Relaxed structures: Pnma Ir3Si4(100) on Pnma CaZrO3(010)

3 cells of Ir3Si4(100) on 2 of CaZrO3(010), with [001] along [100]; the film is strained by +0.6% and −0.4% in the plane and +0.1% along its normal. The learned potential PET-MAD placed the film on the substrate, for up to three pairs of terminations. DFT then relaxed up to 6 Å on each side of the interface, with the rest of the substrate held and the rest of the film rigid, and the same atoms of each slab alone.

The interface (20 Ca, 36 Ir, 60 O, 48 Si and 20 Zr atoms), relaxed in r2SCAN+rVV10:
184
Lattice="0 5.7655 0 -11.1439 0 0 0 0 51.2" pbc="T T F"
O -7.823 2.58 6.811
O -2.251 2.58 6.811
O -6.107 5.459 6.811
O -0.535 5.459 6.811
Ca -8.215 0.346 6.99
Ca -2.643 0.346 6.99
Ca -5.712 3.229 6.991
Ca -0.14 3.229 6.991
O -10.099 1.763 8.331
O -4.527 1.763 8.331
O -9.403 4.645 8.329
O -3.831 4.645 8.329
Zr -11.123 0.01 8.747
Zr -5.551 0.01 8.747
Zr -8.377 2.892 8.747
Zr -2.805 2.892 8.747
O -7.321 1.065 9.17
O -1.749 1.065 9.17
O -6.605 3.946 9.167
O -1.034 3.946 9.167
O -10.547 0.247 10.789
O -4.976 0.247 10.789
Ca -5.63 2.579 10.795
Ca -0.058 2.579 10.795
O -8.954 3.131 10.789
O -3.382 3.131 10.789
Ca -8.301 5.461 10.795
Ca -2.729 5.461 10.795
O -7.261 1.151 12.319
O -1.69 1.151 12.319
O -6.668 4.034 12.319
O -1.096 4.034 12.319
Zr -5.572 0 12.773
Zr 0 0 12.773
Zr -8.358 2.883 12.773
Zr -2.786 2.883 12.773
O -10.047 1.732 13.227
O -4.476 1.732 13.227
O -9.454 4.615 13.227
O -3.882 4.615 13.227
Ca -8.433 0.302 14.773
Ca -2.861 0.302 14.773
O -7.761 2.644 14.773
O -2.189 2.644 14.773
Ca -11.069 3.185 14.773
Ca -5.497 3.185 14.773
O -6.169 5.527 14.773
O -0.597 5.527 14.773
O -10.047 1.732 16.318
O -4.476 1.732 16.318
O -9.454 4.615 16.318
O -3.882 4.615 16.318
Zr -5.572 0 16.772
Zr 0 0 16.772
Zr -8.358 2.883 16.772
Zr -2.786 2.883 16.772
O -7.261 1.151 17.227
O -1.69 1.151 17.227
O -6.668 4.034 17.227
O -1.096 4.034 17.227
O -10.546 0.239 18.772
O -4.975 0.239 18.772
Ca -5.647 2.581 18.772
Ca -0.075 2.581 18.772
O -8.955 3.122 18.772
O -3.383 3.122 18.772
Ca -8.283 5.464 18.772
Ca -2.711 5.464 18.772
O -1.702 1.119 20.345
O -6.672 4.014 20.314
O -1.088 4.038 20.334
O -7.296 1.131 20.37
Zr -5.55 5.76 20.75
Zr -11.137 0.005 20.777
Zr -8.383 2.877 20.776
Zr -2.786 2.878 20.77
O -4.503 1.76 21.14
O -10.093 1.762 21.186
O -9.467 4.615 21.229
O -3.847 4.639 21.151
Ca -8.408 0.25 22.718
Ca -2.771 0.24 22.743
Ca -5.582 3.171 22.651
O -6.17 5.46 22.705
O -2.155 2.641 22.754
O -7.867 2.757 22.807
Ca -11.067 3.2 22.819
O -0.458 5.531 22.878
O -4.442 1.558 24.012
O -3.96 4.527 24.037
O -9.978 1.619 24.129
O -7.393 0.771 24.731
Zr -3.008 2.851 24.674
Zr -5.529 5.759 24.654
Zr -0.083 0.261 24.892
Zr -8.266 2.52 24.875
O -6.27 3.654 24.917
O -9.55 4.413 24.911
O -1.794 1.193 25.094
O -1.338 4.168 25.124
Si -5.746 3.136 26.431
Si -9.371 4.467 26.616
Si -1.708 4.197 26.769
Ir -1.854 0.792 27.476
Ir -3.668 3.116 27.497
Ir -9.446 0.869 27.629
Ir -5.65 1.011 27.599
Ir -7.696 3.132 27.637
Ir -11 2.974 27.738
Si -3.859 5.395 27.769
Si -7.444 5.436 27.915
Si -0.045 5.315 28.131
Si -1.87 2.664 29.095
Si -5.636 2.808 29.165
Si -9.296 2.734 29.332
Si -1.963 0.09 29.822
Si -9.3 0.044 29.93
Si -5.6 0.087 29.851
Ir -3.772 4.297 30.232
Ir -7.443 4.285 30.292
Ir -0.087 4.286 30.302
Ir -5.581 1.998 31.446
Ir -1.905 1.989 31.416
Ir -9.321 1.996 31.501
Si -7.437 0.41 31.79
Si -3.752 0.394 31.771
Si -0.057 0.41 31.784
Si -7.462 3.57 32.568
Si -3.747 3.57 32.568
Si -0.032 3.57 32.568
Si -9.319 0.883 33.565
Si -5.604 0.883 33.565
Si -1.89 0.883 33.565
Ir -7.462 5.396 34.139
Ir -3.747 5.396 34.139
Ir -0.033 5.396 34.139
Ir -9.319 3.131 34.179
Ir -5.604 3.131 34.179
Ir -1.89 3.131 34.179
Si -7.462 1.89 35.191
Si -3.747 1.89 35.191
Si -0.032 1.89 35.191
Si -9.319 4.773 35.953
Si -5.604 4.773 35.953
Si -1.89 4.773 35.953
Ir -7.462 0.248 36.965
Ir -3.747 0.248 36.965
Ir -0.032 0.248 36.965
Ir -9.319 2.513 37.005
Ir -5.604 2.513 37.005
Ir -1.89 2.513 37.005
Si -7.462 3.766 37.579
Si -3.747 3.766 37.579
Si -0.032 3.766 37.579
Si -9.319 0.687 38.576
Si -5.604 0.687 38.576
Si -1.89 0.687 38.576
Si -9.319 3.285 39.352
Si -5.604 3.285 39.352
Si -1.89 3.285 39.352
Ir -7.462 4.888 39.693
Ir -3.748 4.888 39.693
Ir -0.033 4.888 39.693
Ir -9.32 1.414 40.871
Ir -5.606 1.414 40.871
Ir -1.891 1.414 40.871
Si -7.464 2.97 41.257
Si -3.749 2.97 41.257
Si -0.034 2.97 41.257
Si -7.464 5.59 41.969
Si -3.75 5.59 41.969
Si -0.035 5.59 41.969
Si -9.327 2.511 43.106
Si -5.612 2.511 43.106
Si -1.898 2.511 43.106
Ir -9.325 0.189 43.49
Ir -5.61 0.189 43.49
Ir -1.895 0.189 43.49
Ir -7.47 3.75 43.544
Ir -3.755 3.75 43.544
Ir -0.04 3.75 43.544
Si -7.467 1.368 44.411
Si -3.752 1.368 44.411
Si -0.038 1.368 44.411

The strained slab of Pnma Ir3Si4(100) alone (36 Ir and 48 Si atoms), relaxed in r2SCAN+rVV10:
84
Lattice="0 5.7655 0 -11.1439 0 0 0 0 32" pbc="T T F"
Si -5.572 3.074 7.01
Si -9.319 4.307 7.312
Si -1.826 4.31 7.309
Ir -7.539 3.039 8.211
Ir -3.603 3.039 8.209
Ir -0.003 3.073 8.227
Ir -9.242 0.797 8.251
Ir -1.903 0.798 8.251
Ir -5.571 0.951 8.283
Si -7.324 5.305 8.542
Si -3.82 5.305 8.543
Si -0.001 5.386 8.656
Si -9.321 2.655 9.793
Si -1.825 2.656 9.795
Si -5.572 2.753 9.784
Si -9.265 0.009 10.5
Si -5.572 0.011 10.492
Si -1.879 0.009 10.5
Ir -7.44 4.198 10.858
Ir -3.705 4.198 10.858
Ir 0 4.228 10.866
Ir -5.572 1.925 12.032
Ir -9.292 1.939 12.051
Ir -1.852 1.939 12.052
Si -7.427 0.342 12.374
Si -3.717 0.342 12.374
Si 0 0.354 12.382
Si -7.429 3.51 13.16
Si -3.715 3.51 13.16
Si 0 3.51 13.16
Si -9.287 0.824 14.156
Si -5.572 0.824 14.156
Si -1.858 0.824 14.156
Ir -7.429 5.336 14.73
Ir -3.715 5.336 14.73
Ir 0 5.336 14.73
Ir -9.287 3.071 14.771
Ir -5.572 3.071 14.771
Ir -1.857 3.071 14.771
Si -7.429 1.83 15.783
Si -3.715 1.83 15.783
Si 0 1.83 15.783
Si -9.287 4.713 16.545
Si -5.572 4.713 16.545
Si -1.858 4.713 16.545
Ir -7.429 0.188 17.557
Ir -3.715 0.188 17.557
Ir 0 0.188 17.557
Ir -9.287 2.453 17.597
Ir -5.572 2.453 17.597
Ir -1.857 2.453 17.597
Si -7.429 3.706 18.171
Si -3.715 3.706 18.171
Si 0 3.706 18.171
Si -9.287 0.627 19.168
Si -5.572 0.627 19.168
Si -1.857 0.627 19.168
Si -9.287 3.226 19.944
Si -5.572 3.226 19.944
Si -1.857 3.226 19.944
Ir -7.43 4.828 20.285
Ir -3.716 4.828 20.285
Ir -0.001 4.828 20.285
Ir -9.288 1.354 21.463
Ir -5.574 1.354 21.463
Ir -1.859 1.354 21.463
Si -7.431 2.91 21.849
Si -3.717 2.91 21.849
Si -0.002 2.91 21.849
Si -7.432 5.53 22.561
Si -3.718 5.53 22.561
Si -0.003 5.53 22.561
Si -9.295 2.451 23.698
Si -5.58 2.451 23.698
Si -1.866 2.451 23.698
Ir -9.292 0.13 24.082
Ir -5.578 0.13 24.082
Ir -1.863 0.13 24.082
Ir -7.437 3.69 24.137
Ir -3.723 3.69 24.137
Ir -0.008 3.69 24.137
Si -7.435 1.308 25.003
Si -3.72 1.308 25.003
Si -0.005 1.308 25.003

The interface (20 Ca, 36 Ir, 60 O, 48 Si and 20 Zr atoms), relaxed in r2SCAN+rVV10:
184
Lattice="0 5.7655 0 -11.1439 0 0 0 0 51.2" pbc="T T F"
O -7.823 2.58 6.776
O -2.251 2.58 6.776
O -6.107 5.459 6.776
O -0.535 5.459 6.776
Ca -8.215 0.346 6.955
Ca -2.643 0.346 6.955
Ca -5.712 3.229 6.956
Ca -0.14 3.229 6.956
O -10.099 1.763 8.296
O -4.527 1.763 8.296
O -9.403 4.645 8.294
O -3.831 4.645 8.294
Zr -11.123 0.01 8.711
Zr -5.551 0.01 8.711
Zr -8.377 2.892 8.711
Zr -2.805 2.892 8.711
O -7.321 1.065 9.135
O -1.749 1.065 9.135
O -6.605 3.946 9.132
O -1.034 3.946 9.132
O -10.547 0.247 10.754
O -4.976 0.247 10.754
Ca -5.63 2.579 10.759
Ca -0.058 2.579 10.759
O -8.954 3.131 10.754
O -3.382 3.131 10.754
Ca -8.301 5.461 10.76
Ca -2.729 5.461 10.76
O -7.261 1.151 12.284
O -1.69 1.151 12.284
O -6.668 4.034 12.284
O -1.096 4.034 12.284
Zr -5.572 0 12.738
Zr 0 0 12.738
Zr -8.358 2.883 12.738
Zr -2.786 2.883 12.738
O -10.047 1.732 13.192
O -4.476 1.732 13.192
O -9.454 4.615 13.192
O -3.882 4.615 13.192
Ca -8.433 0.302 14.738
Ca -2.861 0.302 14.738
O -7.761 2.644 14.738
O -2.189 2.644 14.738
Ca -11.069 3.185 14.738
Ca -5.497 3.185 14.738
O -6.169 5.527 14.738
O -0.597 5.527 14.738
O -10.047 1.732 16.283
O -4.476 1.732 16.283
O -9.454 4.615 16.283
O -3.882 4.615 16.283
Zr -5.572 0 16.737
Zr 0 0 16.737
Zr -8.358 2.883 16.737
Zr -2.786 2.883 16.737
O -7.261 1.151 17.191
O -1.69 1.151 17.191
O -6.668 4.034 17.191
O -1.096 4.034 17.191
O -10.546 0.239 18.737
O -4.975 0.239 18.737
Ca -5.647 2.581 18.737
Ca -0.075 2.581 18.737
O -8.955 3.122 18.737
O -3.383 3.122 18.737
Ca -8.283 5.464 18.737
Ca -2.711 5.464 18.737
O -7.3 1.129 20.282
O -1.68 1.137 20.338
O -6.661 4.037 20.316
O -1.106 4.05 20.251
Zr -8.367 2.878 20.718
Zr -2.795 2.872 20.73
Zr -11.115 5.725 20.716
Zr -5.565 0.039 20.751
O -4.55 1.814 21.039
O -9.389 4.652 21.073
O -10.06 1.743 21.23
O -3.883 4.661 21.164
Ca -8.406 0.26 22.63
Ca -5.449 3.28 22.635
Ca -2.742 0.166 22.748
O -7.656 2.592 22.717
O -2.301 2.766 22.717
O -0.486 5.428 22.761
O -6.175 5.547 22.818
Ca -0.026 3.023 22.891
O -4.454 1.612 23.868
O -9.461 4.445 24.035
O -9.774 1.534 24.197
O -3.931 4.525 24.246
Zr -8.284 2.897 24.615
Zr -11.05 0.033 24.68
O -1.488 1.26 24.71
Zr -2.983 2.667 24.742
Zr -5.374 0.077 24.79
O -6.34 3.791 25.089
O -1.217 4.075 25.162
O -7.245 1.098 25.491
Si -5.813 3.697 26.686
Si -1.636 3.989 26.767
Si -9.461 3.688 26.912
Si -3.755 1 27.146
Si -7.449 1.009 27.195
Si -0.057 1.071 27.666
Ir -3.723 3.305 27.885
Ir -5.625 5.548 28.07
Ir -7.473 3.251 28.23
Ir -9.283 5.621 28.194
Ir -1.955 5.626 28.305
Ir -0.1 3.317 28.373
Si -5.548 1.994 28.993
Si -9.319 2.072 29.225
Si -2.043 2.061 29.15
Si -3.812 4.949 29.821
Si -7.48 5.013 29.903
Si -0.106 5.048 30.041
Ir -5.614 0.478 30.916
Ir -3.811 2.751 30.939
Ir -9.361 0.48 30.999
Ir -1.992 0.499 31.037
Ir -7.521 2.742 31.037
Ir -0.082 2.756 31.087
Si -5.658 4.004 31.543
Si -9.357 3.995 31.576
Si -1.97 3.997 31.568
Si -7.519 0.917 32.583
Si -3.805 0.917 32.583
Si -0.09 0.917 32.583
Si -7.519 3.516 33.359
Si -3.805 3.516 33.359
Si -0.09 3.516 33.359
Ir -9.376 5.118 33.704
Ir -5.662 5.118 33.704
Ir -1.947 5.118 33.704
Ir -7.519 1.602 34.888
Ir -3.805 1.602 34.888
Ir -0.09 1.602 34.888
Si -9.377 3.204 35.233
Si -5.662 3.204 35.233
Si -1.947 3.204 35.233
Si -9.377 0.037 36.009
Si -5.662 0.037 36.009
Si -1.947 0.037 36.009
Si -7.519 2.723 37.005
Si -3.805 2.723 37.005
Si -0.09 2.723 37.005
Ir -7.519 0.476 37.62
Ir -3.805 0.476 37.62
Ir -0.09 0.476 37.62
Ir -9.377 3.976 37.579
Ir -5.662 3.976 37.579
Ir -1.947 3.976 37.579
Si -9.377 1.716 38.632
Si -5.662 1.716 38.632
Si -1.947 1.716 38.632
Si -7.519 4.599 39.394
Si -3.805 4.599 39.394
Si -0.09 4.599 39.394
Ir -7.52 1.113 40.431
Ir -3.805 1.113 40.431
Ir -0.091 1.113 40.431
Ir -9.379 3.346 40.394
Ir -5.664 3.346 40.394
Ir -1.95 3.346 40.394
Si -9.375 5.614 41.013
Si -5.661 5.614 41.013
Si -1.946 5.614 41.013
Si -7.518 2.981 42.009
Si -3.803 2.981 42.009
Si -0.089 2.981 42.009
Si -7.52 0.314 42.783
Si -3.806 0.314 42.783
Si -0.091 0.314 42.783
Ir -9.378 4.602 43.12
Ir -5.663 4.602 43.12
Ir -1.948 4.602 43.12
Ir -7.52 2.187 44.175
Ir -3.805 2.187 44.175
Ir -0.09 2.187 44.175
Si -9.376 0.81 44.505
Si -5.661 0.81 44.505
Si -1.947 0.81 44.505

The strained slab of Pnma Ir3Si4(100) alone (36 Ir and 48 Si atoms), relaxed in r2SCAN+rVV10:
84
Lattice="0 5.7655 0 -11.1439 0 0 0 0 32" pbc="T T F"
Si -9.405 3.669 7.12
Si -5.69 3.669 7.121
Si -1.976 3.669 7.12
Si -7.548 0.952 7.962
Si -3.833 0.952 7.962
Si -0.119 0.952 7.962
Ir -7.548 3.234 8.566
Ir -3.833 3.234 8.566
Ir -0.119 3.234 8.566
Ir -9.405 5.495 8.637
Ir -5.691 5.495 8.637
Ir -1.976 5.495 8.637
Si -9.405 1.985 9.559
Si -5.691 1.985 9.559
Si -1.976 1.985 9.559
Si -7.548 4.928 10.34
Si -3.833 4.928 10.34
Si -0.118 4.928 10.34
Ir -9.405 0.427 11.406
Ir -5.69 0.427 11.406
Ir -1.975 0.427 11.406
Ir -7.547 2.684 11.422
Ir -3.833 2.684 11.422
Ir -0.118 2.684 11.422
Si -9.405 3.932 11.973
Si -5.69 3.932 11.973
Si -1.975 3.932 11.973
Si -7.547 0.844 12.987
Si -3.833 0.844 12.987
Si -0.118 0.844 12.987
Si -7.547 3.442 13.763
Si -3.832 3.442 13.763
Si -0.118 3.442 13.763
Ir -9.404 5.044 14.107
Ir -5.69 5.044 14.107
Ir -1.975 5.044 14.107
Ir -7.547 1.529 15.292
Ir -3.833 1.529 15.292
Ir -0.118 1.529 15.292
Si -9.404 3.131 15.637
Si -5.69 3.131 15.637
Si -1.975 3.131 15.637
Si -9.404 5.729 16.413
Si -5.69 5.729 16.413
Si -1.975 5.729 16.413
Si -7.547 2.65 17.409
Si -3.833 2.65 17.409
Si -0.118 2.65 17.409
Ir -7.547 0.402 18.023
Ir -3.832 0.402 18.023
Ir -0.118 0.402 18.023
Ir -9.404 3.903 17.983
Ir -5.69 3.903 17.983
Ir -1.975 3.903 17.983
Si -9.404 1.643 19.035
Si -5.69 1.643 19.035
Si -1.975 1.643 19.035
Si -7.547 4.526 19.798
Si -3.832 4.526 19.798
Si -0.118 4.526 19.798
Ir -7.548 1.04 20.834
Ir -3.833 1.04 20.834
Ir -0.119 1.04 20.834
Ir -9.407 3.273 20.797
Ir -5.692 3.273 20.797
Ir -1.978 3.273 20.797
Si -9.403 5.54 21.417
Si -5.689 5.54 21.417
Si -1.974 5.54 21.417
Si -7.546 2.908 22.413
Si -3.831 2.908 22.413
Si -0.117 2.908 22.413
Si -7.548 0.241 23.187
Si -3.834 0.241 23.187
Si -0.119 0.241 23.187
Ir -9.405 4.529 23.524
Ir -5.691 4.529 23.524
Ir -1.976 4.529 23.524
Ir -7.548 2.114 24.578
Ir -3.833 2.114 24.578
Ir -0.118 2.114 24.578
Si -9.404 0.737 24.909
Si -5.689 0.737 24.909
Si -1.975 0.737 24.909

The interface (20 Ca, 36 Ir, 60 O, 48 Si and 20 Zr atoms), relaxed in r2SCAN+rVV10:
184
Lattice="0 5.7655 0 -11.1439 0 0 0 0 51.2" pbc="T T F"
O -7.297 1.101 6.615
O -1.725 1.101 6.615
O -6.632 3.982 6.613
O -1.06 3.982 6.613
Zr -5.697 0.007 7.038
Zr -0.125 0.007 7.038
Zr -8.234 2.891 7.038
Zr -2.662 2.891 7.038
O -9.954 1.575 7.394
O -4.382 1.575 7.394
O -9.548 4.459 7.394
O -3.976 4.459 7.394
Ca -8.497 0.253 8.833
Ca -2.925 0.253 8.833
Ca -11.006 3.135 8.835
Ca -5.434 3.135 8.835
O -7.735 2.646 8.95
O -2.163 2.646 8.95
O -6.195 5.529 8.95
O -0.623 5.529 8.95
O -10.04 1.714 10.474
O -4.468 1.714 10.474
O -9.462 4.597 10.474
O -3.89 4.597 10.474
Zr -8.362 2.864 10.958
Zr -2.79 2.864 10.958
Zr -11.14 5.747 10.959
Zr -5.568 5.747 10.959
O -7.261 1.151 11.402
O -1.69 1.151 11.402
O -6.668 4.034 11.402
O -1.096 4.034 11.402
O -10.546 0.239 12.947
O -4.975 0.239 12.947
Ca -5.647 2.581 12.947
Ca -0.075 2.581 12.947
O -8.955 3.122 12.947
O -3.383 3.122 12.947
Ca -8.283 5.464 12.947
Ca -2.711 5.464 12.947
O -7.261 1.151 14.493
O -1.69 1.151 14.493
O -6.668 4.034 14.493
O -1.096 4.034 14.493
Zr -5.572 0 14.947
Zr 0 0 14.947
Zr -8.358 2.883 14.947
Zr -2.786 2.883 14.947
O -10.047 1.732 15.401
O -4.476 1.732 15.401
O -9.454 4.615 15.401
O -3.882 4.615 15.401
Ca -8.433 0.302 16.947
Ca -2.861 0.302 16.947
O -7.761 2.644 16.947
O -2.189 2.644 16.947
Ca -11.069 3.185 16.947
Ca -5.497 3.185 16.947
O -6.169 5.527 16.947
O -0.597 5.527 16.947
O -10.047 1.732 18.492
O -4.476 1.732 18.492
O -9.454 4.615 18.492
O -3.882 4.615 18.492
Zr -5.572 0 18.946
Zr 0 0 18.946
Zr -8.358 2.883 18.946
Zr -2.786 2.883 18.946
O -7.261 1.151 19.401
O -1.69 1.151 19.401
O -6.668 4.034 19.401
O -1.096 4.034 19.401
O -10.489 0.261 20.904
O -8.97 3.124 20.901
O -3.372 3.099 20.949
Ca -8.233 5.446 20.937
O -5.024 0.236 21.012
Ca -5.634 2.586 20.957
Ca -0.093 2.609 20.965
Ca -2.761 5.46 20.957
O -7.253 1.129 22.487
O -1.69 1.125 22.458
O -6.607 4.008 22.571
O -1.112 4.092 22.562
Zr -11.078 0.004 22.795
Zr -8.341 2.894 22.929
Zr -5.573 0.017 23.018
Zr -2.825 2.908 23.039
O -9.395 4.672 23.212
O -10.124 1.779 23.28
O -3.857 4.683 23.354
O -4.537 1.754 23.529
Ca -2.442 0.328 24.663
Ca -8.686 0.417 24.793
O -2.023 2.558 24.817
O -7.993 2.567 24.852
Ca -11.057 3.143 24.883
Ca -5.79 3.133 25.013
O -0.086 5.555 25.081
O -6.548 5.401 25.155
Si -6.869 5.379 26.83
Si -11.021 5.49 26.781
Si -3.65 5.244 26.876
Si -8.948 2.405 27.536
Si -1.651 2.361 27.628
Si -5.265 2.321 27.87
Ir -8.974 0.133 27.972
Ir -10.859 3.572 28.128
Ir -1.628 0.115 28.263
Ir -7.138 3.586 28.312
Ir -5.296 0.095 28.466
Ir -3.431 3.564 28.451
Si -10.855 1.331 29.196
Si -7.224 1.338 29.305
Si -3.409 1.327 29.386
Si -9.033 4.241 29.918
Si -1.572 4.194 30.046
Si -5.318 4.163 30.179
Ir -9.041 0.694 31.038
Ir -10.848 2.956 31.01
Ir -1.582 0.687 31.132
Ir -7.222 2.957 31.102
Ir -5.32 0.686 31.198
Ir -3.434 2.948 31.171
Si -10.868 5.188 31.666
Si -7.205 5.21 31.687
Si -3.439 5.214 31.706
Si -9.026 2.52 32.697
Si -5.311 2.52 32.697
Si -1.597 2.52 32.697
Si -9.026 5.687 33.473
Si -5.311 5.687 33.473
Si -1.597 5.687 33.473
Ir -10.883 4.085 33.818
Ir -7.168 4.085 33.818
Ir -3.454 4.085 33.818
Ir -9.026 1.835 35.002
Ir -5.311 1.835 35.002
Ir -1.597 1.835 35.002
Si -10.883 0.233 35.347
Si -7.168 0.233 35.347
Si -3.454 0.233 35.347
Si -10.883 3.401 36.123
Si -7.169 3.401 36.123
Si -3.454 3.401 36.123
Si -9.026 0.714 37.119
Si -5.311 0.714 37.119
Si -1.597 0.714 37.119
Ir -9.026 2.962 37.734
Ir -5.311 2.962 37.734
Ir -1.597 2.962 37.734
Ir -10.883 5.227 37.693
Ir -7.168 5.227 37.693
Ir -3.454 5.227 37.693
Si -10.883 1.721 38.746
Si -7.169 1.721 38.746
Si -3.454 1.721 38.746
Si -9.026 4.603 39.508
Si -5.311 4.603 39.508
Si -1.597 4.603 39.508
Ir -10.886 0.091 40.508
Ir -7.171 0.091 40.508
Ir -3.456 0.091 40.508
Ir -9.027 2.324 40.545
Ir -5.312 2.324 40.545
Ir -1.598 2.324 40.545
Si -10.882 3.589 41.127
Si -7.167 3.589 41.127
Si -3.453 3.589 41.127
Si -9.025 0.456 42.123
Si -5.31 0.456 42.123
Si -1.595 0.456 42.123
Si -9.027 3.123 42.897
Si -5.312 3.123 42.897
Si -1.598 3.123 42.897
Ir -10.884 4.6 43.234
Ir -7.17 4.6 43.234
Ir -3.455 4.6 43.234
Ir -9.026 1.25 44.289
Ir -5.312 1.25 44.289
Ir -1.597 1.25 44.289
Si -10.883 2.627 44.619
Si -7.168 2.627 44.619
Si -3.453 2.627 44.619
